Relaxed crystal structures

Tl2HfS3 (P21/m), relaxed in r2SCAN+rVV10:
{"group": "P2_1/m", "cell": {"a": 7.94, "b": 3.733, "c": 10.252, "beta": 97.95}, "sites": [["Tl", "2e", 0.0602, 0.25, 0.1619], ["Tl", "2e", 0.7518, 0.25, 0.5034], ["Hf", "2e", 0.4132, 0.25, 0.8364], ["S", "2e", 0.1386, 0.25, 0.6925], ["S", "2e", 0.4581, 0.25, 0.2852], ["S", "2e", 0.6865, 0.25, 0.0158]]}

HfSnS4 (P-3m1), relaxed in r2SCAN+rVV10:
{"group": "P-3m1", "cell": {"a": 3.645, "c": 11.846}, "sites": [["Hf", "1a", 0, 0, 0], ["Sn", "1b", 0, 0, 0.5], ["S", "2d", "1/3", "2/3", 0.1209], ["S", "2d", "1/3", "2/3", 0.6241]]}

PdHfS4 (P-3m1), relaxed in r2SCAN+rVV10:
{"group": "P-3m1", "cell": {"a": 3.575, "c": 11.139}, "sites": [["Hf", "1a", 0, 0, 0], ["Pd", "1b", 0, 0, 0.5], ["S", "2d", "1/3", "2/3", 0.1314], ["S", "2d", "1/3", "2/3", 0.6092]]}

PdHf2S6 (P-3m1), relaxed in r2SCAN+rVV10:
{"group": "P-3m1", "cell": {"a": 3.594, "c": 16.995}, "sites": [["Pd", "1a", 0, 0, 0], ["Hf", "2c", 0, 0, 0.3264], ["S", "2d", "1/3", "2/3", 0.071], ["S", "2d", "1/3", "2/3", 0.4119], ["S", "2d", "1/3", "2/3", 0.7593]]}

PdHf2S6 (P-3m1), relaxed in r2SCAN:
{"group": "P-3m1", "cell": {"a": 3.61, "c": 17.823}, "sites": [["Pd", "1a", 0, 0, 0], ["Hf", "2c", 0, 0, 0.3272], ["S", "2d", "1/3", "2/3", 0.0675], ["S", "2d", "1/3", "2/3", 0.4085], ["S", "2d", "1/3", "2/3", 0.7541]]}

Hf2GeS6 (P-3m1), relaxed in r2SCAN+rVV10:
{"group": "P-3m1", "cell": {"a": 3.56, "c": 17.581}, "sites": [["Ge", "1a", 0, 0, 0], ["Hf", "2c", 0, 0, 0.3314], ["S", "2d", "1/3", "2/3", 0.0764], ["S", "2d", "1/3", "2/3", 0.415], ["S", "2d", "1/3", "2/3", 0.7522]]}

HfGeS4 (P2/m), relaxed in r2SCAN+rVV10:
{"group": "P2/m", "cell": {"a": 6.367, "b": 3.547, "c": 12.171, "beta": 90.29}, "sites": [["Hf", "1a", 0, 0, 0], ["Hf", "1e", 0.5, 0.5, 0], ["Ge", "2n", 0.8123, 0.5, 0.4304], ["S", "2m", 0.3314, 0, 0.1186], ["S", "2n", 0.8324, 0.5, 0.1191], ["S", "2m", 0.6352, 0, 0.3629], ["S", "2n", 0.1508, 0.5, 0.387]]}

Hf2As2S7 (Pm), relaxed in r2SCAN+rVV10:
{"group": "Pm", "cell": {"a": 6.346, "b": 3.516, "c": 12.006, "beta": 96.18}, "sites": [["Hf", "1a", 0, 0, 0], ["Hf", "1b", 0.4994, 0.5, -0.0021], ["As", "1a", 0.0515, 0, 0.4539], ["As", "1a", 0.5689, 0, 0.527], ["S", "1a", 0.6923, 0, 0.1203], ["S", "1b", 0.1959, 0.5, 0.1221], ["S", "1a", 0.3035, 0, 0.8765], ["S", "1b", 0.8068, 0.5, 0.8779], ["S", "1a", 0.9012, 0, 0.6153], ["S", "1b", 0.4239, 0.5, 0.6231], ["S", "1b", 0.8636, 0.5, 0.3609]]}

Hf2As2S7 (Pm), relaxed in r2SCAN+rVV10:
{"group": "Pm", "cell": {"a": 6.316, "b": 3.5, "c": 12.72, "beta": 99.81}, "sites": [["Hf", "1a", 0, 0, 0], ["Hf", "1b", 0.4991, 0.5, 0.0016], ["As", "1a", 0.8566, 0, 0.382], ["As", "1a", 0.3224, 0, 0.5405], ["S", "1a", 0.3689, 0, 0.1179], ["S", "1b", 0.8708, 0.5, 0.1179], ["S", "1a", 0.6292, 0, 0.8852], ["S", "1b", 0.1292, 0.5, 0.8836], ["S", "1a", 0.971, 0, 0.5593], ["S", "1b", 0.4444, 0.5, 0.6544], ["S", "1b", 0.6102, 0.5, 0.3679]]}

HfAsS4 (Pm), relaxed in r2SCAN+rVV10:
{"group": "Pm", "cell": {"a": 6.455, "b": 3.542, "c": 11.996, "beta": 91.44}, "sites": [["Hf", "1a", 0, 0, 0], ["Hf", "1b", 0.5005, 0.5, -0.0008], ["As", "1a", 0.102, 0, 0.4606], ["As", "1a", 0.6514, 0, 0.5513], ["S", "1a", 0.3367, 0, 0.1189], ["S", "1b", 0.8354, 0.5, 0.1198], ["S", "1a", 0.6651, 0, 0.8796], ["S", "1b", 0.1645, 0.5, 0.8798], ["S", "1a", 0.6882, 0, 0.3795], ["S", "1b", 0.219, 0.5, 0.356], ["S", "1a", 0.3514, 0, 0.6189], ["S", "1b", 0.8372, 0.5, 0.6334]]}

AsS2 (Pm), relaxed in r2SCAN+rVV10:
{"group": "Pm", "cell": {"a": 7.07, "b": 3.399, "c": 6.043, "beta": 94.67}, "sites": [["As", "1a", 0.102, 0, 0.4212], ["As", "1a", 0.6243, 0, 0.5774], ["S", "1a", 0.6486, 0, 0.243], ["S", "1b", 0.1885, 0.5, 0.197], ["S", "1a", 0.343, 0, 0.7068], ["S", "1b", 0.7823, 0.5, 0.7709]]}

NiHf2S6 (P-3m1), relaxed in r2SCAN+rVV10:
{"group": "P-3m1", "cell": {"a": 3.53, "c": 16.905}, "sites": [["Ni", "1a", 0, 0, 0], ["Hf", "2c", 0, 0, 0.3241], ["S", "2d", "1/3", "2/3", 0.0645], ["S", "2d", "1/3", "2/3", 0.4118], ["S", "2d", "1/3", "2/3", 0.7636]]}
